Relaxed structures from a DFT study of C on Si's site near the interface of SiO2 on the polar faces of 4H-SiC

They can include metastable forms and reference structures, such as a clean host or a free molecule. Learned potentials proposed many of the starting structures, and made any amorphous part.

A periodic cell (C92H8O63Si119), relaxed in HSE06:
282
Lattice="11.0972 0 0 -0.4268 11.089 0 -0.8096 0.6209 25.9901" pbc="T T T"
C 4.055 4.633 0.528
C 4.931 1.621 0.672
C 6.152 6.861 0.728
C 3.165 7.622 0.651
C 8.267 9.035 0.724
C 10.844 0.117 0.789
C 7.95 1.055 0.761
C 1.879 2.383 0.78
C 10.005 3.06 0.825
C 0.983 5.307 0.783
C 9.188 6.072 0.831
C 0.179 8.292 0.823
C 2.312 10.56 0.781
C 7 3.915 0.859
C 5.294 9.779 0.852
Si 2.789 5.861 1.239
Si 3.622 2.892 1.251
Si 7.023 10.321 1.299
Si 1.453 0.663 1.4
Si 6.582 2.183 1.384
Si 0.605 3.584 1.414
Si 8.724 4.331 1.422
Si 5.693 5.161 1.366
Si 7.853 7.323 1.365
Si 4.861 8.036 1.401
Si 1.891 8.818 1.362
Si 9.977 9.502 1.395
Si 4.029 11.028 1.388
Si 9.624 1.368 1.522
Si -0.221 6.589 1.464
C 3.616 2.882 3.174
C 2.949 5.897 3.234
C 7.889 7.321 3.244
C 1.901 8.806 3.244
C 7.008 10.297 3.212
C 1.464 0.668 3.276
C 6.572 2.18 3.263
C 0.635 3.634 3.285
C 8.705 4.375 3.288
C 5.573 5.256 3.287
C -0.181 6.568 3.31
C 4.828 7.863 3.304
C 9.997 9.522 3.273
C 4.037 10.997 3.262
C 9.593 1.393 3.353
Si 2.384 4.144 3.846
C 4.455 6.339 3.837
Si 6.158 0.433 3.878
Si 3.184 1.159 3.87
Si 0.214 1.904 3.934
Si 8.285 2.643 3.905
Si 5.273 3.43 3.866
Si 10.44 4.854 3.908
Si 7.392 5.625 3.875
Si 1.552 7.074 3.876
Si 9.599 7.803 3.9
Si 6.57 8.525 3.854
Si 3.605 9.248 3.885
Si 0.615 10.026 3.892
Si 8.714 10.743 3.913
C 4.454 6.339 5.526
C 2.344 4.116 5.743
C 6.593 8.562 5.741
C 6.166 0.415 5.762
C 3.182 1.168 5.767
C 0.199 1.897 5.803
C 8.292 2.633 5.78
C 5.305 3.376 5.753
C 10.442 4.85 5.779
C 7.443 5.6 5.754
C 1.494 7.078 5.758
C 9.586 7.806 5.777
C 3.601 9.301 5.767
C 0.619 10.028 5.782
C 8.721 10.753 5.787
Si 5.714 5.122 6.31
Si 2.78 5.846 6.331
Si 4.88 8.046 6.319
Si 1.479 0.667 6.408
Si 9.575 1.395 6.388
Si 6.58 2.136 6.38
Si 3.61 2.887 6.395
Si 0.64 3.628 6.383
Si 8.725 4.363 6.374
Si -0.214 6.579 6.374
Si 7.866 7.328 6.368
Si 1.905 8.798 6.398
Si 10.009 9.531 6.404
Si 7.012 10.275 6.397
Si 4.033 11.021 6.393
C 8.729 4.36 8.247
C 5.712 5.123 8.207
C 2.774 5.845 8.244
C -0.21 6.583 8.245
C 7.863 7.334 8.237
C 4.882 8.048 8.229
C 1.477 0.67 8.294
C 9.574 1.391 8.257
C 6.577 2.127 8.257
C 3.611 2.882 8.287
C 0.645 3.629 8.256
C 1.905 8.798 8.282
C 10.01 9.536 8.284
C 7.011 10.279 8.284
C 4.032 11.018 8.285
Si 10.038 3.107 8.846
Si 6.983 3.865 8.816
Si 9.164 6.116 8.821
Si 7.871 0.919 8.913
Si 4.881 1.649 8.938
Si 1.908 2.401 8.924
Si 4.033 4.61 8.902
Si 1.061 5.349 8.893
Si 6.16 6.83 8.872
Si 3.19 7.563 8.9
Si 0.197 8.302 8.901
Si 8.295 9.047 8.902
Si 5.304 9.775 8.904
Si 2.33 10.523 8.916
Si -0.667 11.267 8.908
C 10.051 3.094 10.703
C 6.977 3.852 10.668
C 9.162 6.121 10.666
C 7.875 0.923 10.819
C 1.906 2.409 10.825
C 4.037 4.609 10.809
C 1.056 5.343 10.804
C 6.163 6.83 10.769
C 3.192 7.566 10.807
C 0.192 8.295 10.786
C 8.293 9.046 10.792
C 5.306 9.778 10.81
C 2.325 10.524 10.8
C -0.671 11.275 10.796
C 4.877 1.648 10.862
Si 8.728 4.355 11.08
Si 1.469 0.675 11.403
Si 9.584 1.426 11.449
Si 6.602 2.167 11.44
Si 0.603 3.623 11.448
Si 5.768 5.094 11.376
Si 2.765 5.843 11.442
Si -0.257 6.56 11.387
Si 7.88 7.298 11.377
Si 1.896 8.797 11.41
Si 10.012 9.542 11.39
Si 7.016 10.279 11.43
Si 3.599 2.902 11.492
Si 4.899 8.057 11.453
Si 4.021 10.995 11.472
C 8.734 4.335 12.803
C 1.474 0.676 13.258
C 5.815 5.08 13.255
C 2.783 5.857 13.346
C -0.286 6.528 13.286
C 7.898 7.266 13.27
C 1.877 8.793 13.284
C 10.014 9.556 13.257
C 7.016 10.278 13.318
C 9.58 1.451 13.423
C 6.618 2.178 13.37
C 0.561 3.625 13.4
C 4.917 8.053 13.393
C 4.019 10.977 13.396
C 3.58 2.921 13.452
Si 10.189 4.79 13.832
Si 7.635 5.434 13.779
Si 9.594 7.81 13.833
Si 8.352 2.88 13.863
Si 5.346 3.414 13.949
Si 4.553 6.296 13.91
Si 1.42 7.068 13.883
Si 6.662 8.524 13.948
Si 0.616 10.043 13.875
Si 8.726 10.772 13.92
Si 6.168 0.43 13.957
Si 3.159 1.146 13.953
Si 0.222 1.871 13.985
Si 2.243 4.196 14.032
Si 3.554 9.212 14.025
C 8.716 4.405 15.12
H 1.263 7.137 15.331
O 4.792 6.159 15.537
O 9.536 7.937 15.463
O 0.669 10.211 15.519
O 8.732 10.507 15.549
O 6.066 0.45 15.574
O 2.949 1.026 15.582
O 0.424 1.654 15.645
O 5.511 3.629 15.578
O 1.988 4.485 15.648
O 6.99 8.557 15.578
O 3.325 8.935 15.642
Si 8.486 8.996 16.113
Si 1.526 0.541 16.209
H 8.7 4.446 16.205
Si 5.182 4.912 16.506
Si 6.213 0.75 17.14
H 10.39 1.759 17.084
Si 2.396 5.134 17.084
O 2.438 6.748 17.079
Si 3.071 8.244 17.103
O 7.443 1.773 17.332
O 3.875 4.569 17.39
O 6.265 5.274 17.642
O 4.878 1.461 17.736
O 8.75 8.938 17.68
O 4.526 8.187 17.791
O 1.219 11.489 17.809
O 10.011 1.544 17.945
O 6.056 10.405 17.854
O 2.075 9.095 18.054
O 1.507 4.591 18.322
Si 8.603 2.155 18.388
O 8.711 3.777 18.511
Si 5.57 9.069 18.634
O 8.943 6.477 18.71
Si 8.385 7.985 18.927
Si 1.476 10.318 18.929
O 6.775 8.073 19.034
Si 4.544 2.216 19.134
Si 5.868 5.036 19.235
O 2.984 2.605 19.271
O 5.473 3.485 19.403
Si 8.687 5.07 19.485
Si 1.882 3.713 19.646
H 4.819 5.936 19.704
O 0.07 10.019 19.655
O 8.177 1.461 19.787
O 4.862 9.556 19.986
O 7.208 5.227 20.123
O 2.512 10.658 20.148
O 0.525 3.014 20.184
O 4.957 1.164 20.277
O 9.046 8.595 20.253
O 9.773 4.847 20.652
Si 4.058 10.766 20.664
Si 10.091 9.685 20.812
O 2.437 4.654 20.873
Si 8.676 1.16 21.287
Si -0.515 3.598 21.294
O 9.248 10.971 21.313
O 9.549 2.454 21.744
O 1.07 6.695 21.768
O -0.238 9.004 22.067
O 7.352 0.93 22.215
Si 1.664 5.24 22.178
O 4.519 10.683 22.216
O 0.418 4.216 22.486
Si 0.213 7.634 22.768
Si 5.622 11.526 23.071
O 10.003 6.784 23.244
O 2.542 5.483 23.515
O 5.219 1.567 23.844
O 1.163 7.929 24.048
O 8.863 4.473 24.155
O 4.129 3.7 24.271
O 5.074 5.997 24.34
O 3.94 8.192 24.3
O 6.678 8.245 24.326
O 6.154 10.65 24.309
O 2.625 1.587 24.395
O 9.742 2.035 24.356
O 2.384 10.123 24.372
O 8.704 10.384 24.369
O -0.005 11.257 24.364
Si 9.63 5.884 24.523
Si 3.68 5.175 24.632
Si 4.083 2.199 24.775
Si 2.446 8.567 24.793
Si 5.316 7.515 24.855
Si 7.308 9.68 24.861
Si 1.496 11.328 24.932
Si 9.626 11.633 24.919
Si 8.792 3.131 25.09
O -0.053 5.694 25.348
O 7.428 2.168 25.376
O 8.586 6.772 25.393
H 0.984 3.013 25.677
H -0.652 8.864 25.719
H 4.443 10.355 25.749
H 6.184 4.565 25.754

A periodic cell (C92H8O63Si119), relaxed in HSE06:
282
Lattice="11.0972 0 0 -0.4268 11.089 0 -0.8096 0.6209 25.9901" pbc="T T T"
C 4.057 4.634 0.53
C 4.933 1.622 0.674
C 6.154 6.862 0.73
C 3.167 7.622 0.653
C 8.27 9.036 0.726
C 10.845 0.118 0.792
C 7.952 1.056 0.763
C 1.881 2.384 0.783
C 10.007 3.061 0.827
C 0.985 5.308 0.786
C 9.19 6.073 0.833
C 0.181 8.292 0.825
C 2.314 10.561 0.784
C 7.002 3.915 0.862
C 5.296 9.78 0.854
Si 2.791 5.862 1.241
Si 3.624 2.893 1.253
Si 7.025 10.322 1.302
Si 1.455 0.664 1.403
Si 6.584 2.184 1.386
Si 0.607 3.585 1.416
Si 8.726 4.331 1.424
Si 5.695 5.162 1.369
Si 7.855 7.324 1.368
Si 4.863 8.036 1.404
Si 1.893 8.819 1.364
Si 9.979 9.502 1.397
Si 4.031 11.029 1.39
Si 9.626 1.369 1.524
Si -0.219 6.59 1.467
C 3.618 2.883 3.176
C 2.951 5.897 3.236
C 7.891 7.322 3.247
C 1.903 8.807 3.247
C 7.01 10.298 3.215
C 1.466 0.669 3.278
C 6.574 2.181 3.265
C 0.637 3.635 3.287
C 8.707 4.375 3.29
C 5.574 5.257 3.29
C -0.179 6.569 3.313
C 4.829 7.864 3.306
C 9.999 9.523 3.275
C 4.039 10.998 3.264
C 9.595 1.393 3.355
Si 2.385 4.145 3.849
C 4.457 6.34 3.839
Si 6.16 0.434 3.88
Si 3.186 1.16 3.873
Si 0.216 1.905 3.936
Si 8.287 2.643 3.908
Si 5.275 3.43 3.868
Si 10.442 4.854 3.91
Si 7.394 5.626 3.878
Si 1.554 7.075 3.878
Si 9.601 7.803 3.903
Si 6.572 8.526 3.856
Si 3.607 9.248 3.888
Si 0.617 10.027 3.894
Si 8.716 10.744 3.915
C 4.456 6.34 5.528
C 2.346 4.117 5.745
C 6.595 8.563 5.743
C 6.168 0.415 5.765
C 3.184 1.169 5.769
C 0.201 1.898 5.805
C 8.294 2.634 5.782
C 5.307 3.377 5.755
C 10.444 4.851 5.782
C 7.444 5.601 5.756
C 1.496 7.079 5.76
C 9.588 7.807 5.779
C 3.603 9.301 5.77
C 0.622 10.029 5.784
C 8.723 10.754 5.79
Si 5.716 5.123 6.312
Si 2.782 5.847 6.333
Si 4.881 8.047 6.322
Si 1.481 0.668 6.411
Si 9.577 1.396 6.391
Si 6.582 2.137 6.382
Si 3.612 2.888 6.398
Si 0.642 3.629 6.385
Si 8.727 4.364 6.377
Si -0.212 6.58 6.376
Si 7.868 7.329 6.37
Si 1.907 8.799 6.4
Si 10.011 9.532 6.406
Si 7.014 10.276 6.4
Si 4.035 11.022 6.395
C 8.73 4.361 8.25
C 5.714 5.124 8.209
C 2.776 5.846 8.246
C -0.208 6.584 8.247
C 7.865 7.335 8.24
C 4.883 8.049 8.232
C 1.479 0.671 8.296
C 9.576 1.392 8.259
C 6.579 2.127 8.26
C 3.613 2.883 8.289
C 0.647 3.629 8.259
C 1.907 8.799 8.284
C 10.012 9.537 8.286
C 7.013 10.279 8.287
C 4.034 11.019 8.287
Si 10.04 3.108 8.848
Si 6.985 3.865 8.818
Si 9.165 6.117 8.824
Si 7.873 0.92 8.915
Si 4.883 1.65 8.941
Si 1.91 2.402 8.926
Si 4.035 4.611 8.904
Si 1.063 5.35 8.895
Si 6.162 6.831 8.874
Si 3.192 7.564 8.903
Si 0.199 8.303 8.903
Si 8.297 9.048 8.904
Si 5.306 9.775 8.906
Si 2.332 10.524 8.918
Si -0.665 11.268 8.91
C 10.053 3.095 10.706
C 6.979 3.853 10.67
C 9.164 6.122 10.668
C 7.877 0.924 10.822
C 1.908 2.41 10.828
C 4.038 4.61 10.811
C 1.058 5.344 10.806
C 6.165 6.83 10.772
C 3.195 7.567 10.809
C 0.194 8.296 10.789
C 8.296 9.046 10.794
C 5.308 9.779 10.813
C 2.327 10.525 10.803
C -0.669 11.275 10.798
C 4.879 1.649 10.865
Si 8.73 4.356 11.082
Si 1.472 0.676 11.406
Si 6.604 2.167 11.443
Si 5.77 5.095 11.378
Si 2.767 5.843 11.445
Si -0.255 6.561 11.389
Si 7.881 7.299 11.379
Si 1.898 8.798 11.413
Si 10.013 9.543 11.392
Si 7.018 10.28 11.433
Si 9.586 1.427 11.451
Si 3.601 2.902 11.494
Si 0.605 3.623 11.45
Si 4.901 8.058 11.455
Si 4.023 10.996 11.475
C 8.736 4.336 12.805
C 1.476 0.677 13.261
C 5.817 5.081 13.257
C 2.785 5.857 13.349
C -0.284 6.529 13.288
C 7.9 7.267 13.273
C 1.879 8.794 13.286
C 10.016 9.556 13.259
C 7.018 10.279 13.321
C 9.582 1.452 13.425
C 6.62 2.178 13.373
C 0.563 3.626 13.402
C 4.919 8.053 13.396
C 4.021 10.978 13.398
C 3.582 2.922 13.455
Si 10.191 4.79 13.834
Si 7.637 5.435 13.781
Si 9.596 7.811 13.836
Si 8.354 2.881 13.866
Si 4.555 6.296 13.912
Si 1.421 7.069 13.886
Si 0.618 10.044 13.878
Si 8.728 10.773 13.922
Si 6.17 0.43 13.96
Si 3.161 1.146 13.955
Si 0.224 1.872 13.988
Si 5.348 3.415 13.951
Si 2.245 4.196 14.035
Si 6.664 8.524 13.951
Si 3.556 9.212 14.028
C 8.718 4.406 15.122
H 1.263 7.138 15.334
O 4.794 6.16 15.54
O 9.538 7.938 15.465
O 0.671 10.211 15.521
O 6.068 0.451 15.576
O 2.951 1.027 15.585
O 0.425 1.654 15.648
O 5.513 3.629 15.581
O 6.992 8.557 15.581
O 3.327 8.936 15.645
O 8.734 10.507 15.552
O 1.99 4.485 15.651
Si 8.488 8.997 16.116
Si 1.528 0.541 16.211
H 8.702 4.447 16.207
Si 5.184 4.913 16.508
Si 6.216 0.75 17.142
H 10.392 1.759 17.085
Si 2.398 5.134 17.087
O 2.441 6.749 17.081
Si 3.073 8.245 17.106
O 7.445 1.774 17.335
O 3.878 4.569 17.393
O 6.268 5.275 17.644
O 4.881 1.461 17.738
O 8.752 8.938 17.682
O 4.527 8.188 17.794
O 1.222 11.489 17.812
O 10.013 1.544 17.946
O 6.059 10.405 17.856
O 2.076 9.095 18.056
O 1.51 4.591 18.324
Si 8.606 2.155 18.39
O 8.714 3.777 18.513
Si 5.573 9.07 18.636
O 8.946 6.477 18.712
Si 8.388 7.985 18.93
Si 1.478 10.318 18.931
O 6.777 8.073 19.036
Si 4.547 2.217 19.136
Si 5.871 5.037 19.238
O 2.987 2.606 19.273
O 5.475 3.485 19.405
Si 8.689 5.071 19.487
Si 1.884 3.714 19.649
H 4.822 5.936 19.707
O 0.072 10.02 19.657
O 8.18 1.462 19.79
O 4.866 9.557 19.989
O 7.211 5.228 20.125
O 0.527 3.015 20.187
O 2.515 10.658 20.15
O 4.959 1.165 20.28
O 9.048 8.596 20.256
O 9.775 4.848 20.655
Si 4.061 10.767 20.666
Si 10.094 9.686 20.815
O 2.44 4.654 20.876
Si 8.678 1.161 21.289
Si -0.513 3.598 21.296
O 9.25 10.972 21.317
O 9.551 2.454 21.746
O 1.072 6.696 21.771
O -0.236 9.005 22.069
O 7.354 0.931 22.218
Si 1.666 5.241 22.18
O 4.522 10.684 22.218
O 0.421 4.217 22.488
Si 0.215 7.635 22.77
Si 5.624 11.527 23.073
O 10.005 6.785 23.246
O 2.545 5.483 23.518
O 5.22 1.567 23.846
O 1.165 7.93 24.05
O 8.865 4.474 24.158
O 4.132 3.701 24.274
O 5.076 5.998 24.342
O 3.942 8.193 24.302
O 6.68 8.246 24.328
O 6.157 10.651 24.311
O 2.627 1.588 24.397
O 9.744 2.036 24.358
O 2.386 10.124 24.374
O 8.706 10.384 24.371
O -0.003 11.258 24.366
Si 9.633 5.884 24.525
Si 3.682 5.175 24.634
Si 4.085 2.199 24.778
Si 2.448 8.568 24.795
Si 5.318 7.516 24.857
Si 7.31 9.68 24.864
Si 1.498 11.329 24.934
Si 9.628 11.634 24.921
Si 8.794 3.132 25.093
O 7.43 2.169 25.378
O -0.051 5.695 25.35
O 8.588 6.773 25.396
H 0.986 3.014 25.679
H -0.65 8.864 25.721
H 6.185 4.566 25.756
H 4.445 10.355 25.751

A periodic cell (C92H8O63Si119, charge -1, net moment 1 μB), relaxed in HSE06:
282
Lattice="11.0972 0 0 -0.4268 11.089 0 -0.8096 0.6209 25.9901" pbc="T T T"
C 4.03 4.631 0.535
C 4.916 1.612 0.676
C 0.931 5.284 0.684
C 6.129 6.859 0.742
C 3.141 7.605 0.659
C 8.249 9.034 0.734
C 10.825 0.114 0.793
C 7.92 1.048 0.772
C 1.863 2.375 0.781
C 9.969 3.052 0.807
C 9.153 6.068 0.822
C 0.161 8.286 0.827
C 2.296 10.551 0.783
C 6.966 3.92 0.887
C 5.273 9.76 0.877
Si 2.687 5.828 1.208
Si 3.607 2.895 1.258
Si 7.002 10.318 1.315
Si 1.441 0.658 1.403
Si 6.559 2.185 1.401
Si 0.576 3.58 1.398
Si 8.7 4.328 1.428
Si 5.657 5.173 1.407
Si -0.242 6.568 1.447
Si 7.832 7.321 1.379
Si 4.833 8.01 1.439
Si 1.879 8.802 1.37
Si 9.964 9.497 1.402
Si 4.013 11.018 1.397
Si 9.601 1.366 1.521
C 2.575 5.782 3.035
C 3.608 2.89 3.175
C 1.899 8.787 3.247
C 7.017 10.321 3.223
C 1.459 0.659 3.279
C 6.555 2.193 3.28
C 0.578 3.577 3.272
C 8.714 4.365 3.292
C 5.637 5.291 3.337
C -0.264 6.576 3.3
C 7.877 7.337 3.255
C 9.992 9.526 3.279
C 4.031 10.988 3.273
C 9.575 1.384 3.353
C 4.893 7.885 3.352
Si 2.316 4.152 3.774
Si 1.504 7.021 3.804
Si 6.152 0.441 3.883
Si 3.182 1.165 3.866
Si 0.191 1.886 3.926
Si 8.279 2.644 3.907
Si 5.262 3.464 3.879
Si 10.436 4.844 3.892
Si 7.431 5.627 3.886
Si 9.576 7.807 3.896
Si 6.593 8.561 3.867
Si 3.61 9.222 3.897
Si 0.622 10.013 3.887
Si 8.716 10.75 3.914
C 4.893 6.477 4.039
C 4.573 6.379 5.566
C 2.358 4.127 5.704
C 1.511 7.073 5.719
C 6.175 0.423 5.772
C 3.192 1.174 5.768
C 0.209 1.899 5.801
C 8.303 2.638 5.786
C 5.318 3.394 5.769
C 10.459 4.85 5.774
C 7.481 5.604 5.769
C 9.602 7.813 5.78
C 6.624 8.585 5.759
C 3.62 9.299 5.782
C 0.634 10.029 5.782
C 8.737 10.763 5.794
Si 5.765 5.129 6.347
Si 2.82 5.858 6.266
Si 1.491 0.669 6.4
Si 9.591 1.403 6.387
Si 6.59 2.146 6.38
Si 3.616 2.903 6.376
Si 0.664 3.637 6.362
Si 8.752 4.366 6.375
Si -0.188 6.58 6.353
Si 7.888 7.337 6.372
Si 4.923 8.074 6.358
Si 1.918 8.787 6.378
Si 10.024 9.535 6.399
Si 7.032 10.291 6.404
Si 4.042 11.026 6.391
C 0.667 3.634 8.248
C 5.744 5.126 8.235
C 2.804 5.854 8.217
C -0.189 6.588 8.237
C 7.884 7.341 8.247
C 1.494 0.674 8.293
C 9.592 1.399 8.262
C 6.594 2.134 8.264
C 3.626 2.891 8.281
C 8.752 4.363 8.256
C 4.908 8.066 8.258
C 1.922 8.798 8.275
C 10.027 9.542 8.286
C 7.031 10.29 8.296
C 4.048 11.025 8.29
Si 10.063 3.114 8.842
Si 7.008 3.867 8.826
Si 9.187 6.121 8.818
Si 7.89 0.928 8.915
Si 4.895 1.659 8.932
Si 1.927 2.407 8.915
Si 4.052 4.618 8.892
Si 1.09 5.356 8.871
Si 6.184 6.839 8.882
Si 3.209 7.567 8.891
Si 0.216 8.305 8.892
Si 8.314 9.055 8.902
Si 5.324 9.789 8.914
Si 2.345 10.525 8.907
Si -0.649 11.273 8.904
C 10.072 3.099 10.705
C 6.998 3.855 10.679
C 9.183 6.126 10.667
C 7.894 0.93 10.826
C 1.925 2.413 10.823
C 4.055 4.615 10.808
C 1.078 5.349 10.796
C 6.183 6.836 10.78
C 3.21 7.57 10.806
C 0.21 8.3 10.784
C 8.312 9.052 10.797
C 5.324 9.788 10.822
C 2.342 10.528 10.799
C -0.653 11.28 10.797
C 4.894 1.655 10.864
Si 8.75 4.359 11.079
Si 1.488 0.68 11.399
Si 9.604 1.432 11.446
Si 6.62 2.171 11.442
Si 0.624 3.629 11.44
Si 5.786 5.098 11.376
Si 2.783 5.848 11.437
Si -0.235 6.564 11.379
Si 7.901 7.303 11.377
Si 1.914 8.801 11.405
Si 10.03 9.547 11.387
Si 7.035 10.286 11.433
Si 3.616 2.908 11.487
Si 4.916 8.064 11.452
Si 4.036 11.002 11.471
C 8.754 4.34 12.804
C 1.491 0.681 13.259
C 5.832 5.084 13.259
C 2.8 5.861 13.346
C -0.267 6.532 13.283
C 7.917 7.27 13.273
C 1.894 8.798 13.282
C 10.032 9.56 13.257
C 7.034 10.283 13.324
C 9.598 1.455 13.425
C 6.635 2.182 13.376
C 0.58 3.63 13.399
C 4.934 8.057 13.398
C 4.033 10.983 13.398
C 3.596 2.926 13.454
Si 10.209 4.794 13.83
Si 7.654 5.438 13.779
Si 9.613 7.814 13.831
Si 8.371 2.885 13.863
Si 5.363 3.418 13.95
Si 4.569 6.3 13.909
Si 1.437 7.073 13.88
Si 6.679 8.527 13.948
Si 0.634 10.048 13.872
Si 8.745 10.776 13.921
Si 6.183 0.434 13.958
Si 3.174 1.151 13.954
Si 0.239 1.877 13.984
Si 2.26 4.2 14.03
Si 3.569 9.216 14.024
C 8.736 4.41 15.121
H 1.278 7.143 15.327
O 4.803 6.162 15.54
O 9.557 7.94 15.463
O 0.685 10.214 15.518
O 6.072 0.451 15.577
O 2.961 1.031 15.586
O 0.436 1.657 15.647
O 5.524 3.631 15.582
O 2.002 4.487 15.65
O 7.008 8.557 15.58
O 3.336 8.939 15.645
O 8.751 10.508 15.553
Si 8.504 8.996 16.112
Si 1.538 0.544 16.209
H 8.717 4.448 16.206
Si 5.192 4.915 16.507
Si 6.217 0.75 17.141
H 10.388 1.753 17.09
Si 2.407 5.135 17.086
O 2.449 6.75 17.081
Si 3.078 8.247 17.102
O 7.447 1.774 17.332
O 3.887 4.571 17.393
O 6.274 5.277 17.645
O 4.883 1.458 17.742
O 8.763 8.932 17.68
O 4.532 8.189 17.793
O 1.225 11.486 17.811
O 6.065 10.405 17.854
O 10.012 1.535 17.951
O 2.077 9.092 18.053
O 1.518 4.595 18.325
Si 8.604 2.147 18.395
O 8.713 3.769 18.515
Si 5.578 9.07 18.634
O 8.948 6.469 18.707
Si 8.394 7.979 18.925
Si 1.478 10.315 18.933
O 6.783 8.071 19.029
Si 4.549 2.215 19.14
Si 5.875 5.033 19.238
O 2.993 2.616 19.279
O 5.486 3.48 19.402
Si 8.693 5.064 19.489
Si 1.886 3.721 19.656
H 4.823 5.928 19.709
O 0.075 10.014 19.664
O 8.17 1.449 19.787
O 4.87 9.558 19.985
O 7.214 5.227 20.126
O 2.519 10.654 20.147
O 0.528 3.012 20.178
O 4.958 1.161 20.282
O 9.054 8.585 20.25
O 9.778 4.838 20.653
Si 4.063 10.762 20.672
Si -1.003 9.675 20.823
O 2.426 4.662 20.886
Si 8.668 1.148 21.29
Si -0.513 3.585 21.295
O 9.241 10.959 21.307
O 9.549 2.44 21.729
O 1.028 6.675 21.793
O -0.246 8.992 22.077
O 7.344 0.923 22.213
Si 1.649 5.233 22.203
O 4.523 10.672 22.218
O 0.414 4.189 22.492
Si 0.165 7.612 22.795
Si 5.613 11.528 23.082
O 9.918 6.787 23.216
O 2.529 5.477 23.531
O 5.195 1.575 23.821
O 8.751 4.45 24.115
O 1.113 7.898 24.077
O 9.678 2.023 24.348
O 4.108 3.694 24.27
O 5.055 5.995 24.347
O 3.9 8.177 24.303
O 6.63 8.262 24.328
O 6.143 10.669 24.325
O 2.621 1.567 24.392
O 2.331 10.098 24.357
O 8.684 10.375 24.374
O -0.029 11.28 24.363
Si 9.518 5.864 24.483
Si 3.666 5.167 24.66
Si 4.069 2.194 24.783
Si 2.407 8.549 24.814
Si 5.279 7.514 24.873
Si 7.284 9.68 24.878
Si 1.474 11.318 24.937
Si 9.599 11.634 24.927
Si 8.729 3.125 25.083
O -0.175 5.625 25.274
O 7.369 2.166 25.382
O 8.493 6.751 25.373
H 0.979 3.005 25.677
H -0.664 8.868 25.723
H 6.142 4.58 25.782
H 4.423 10.322 25.775
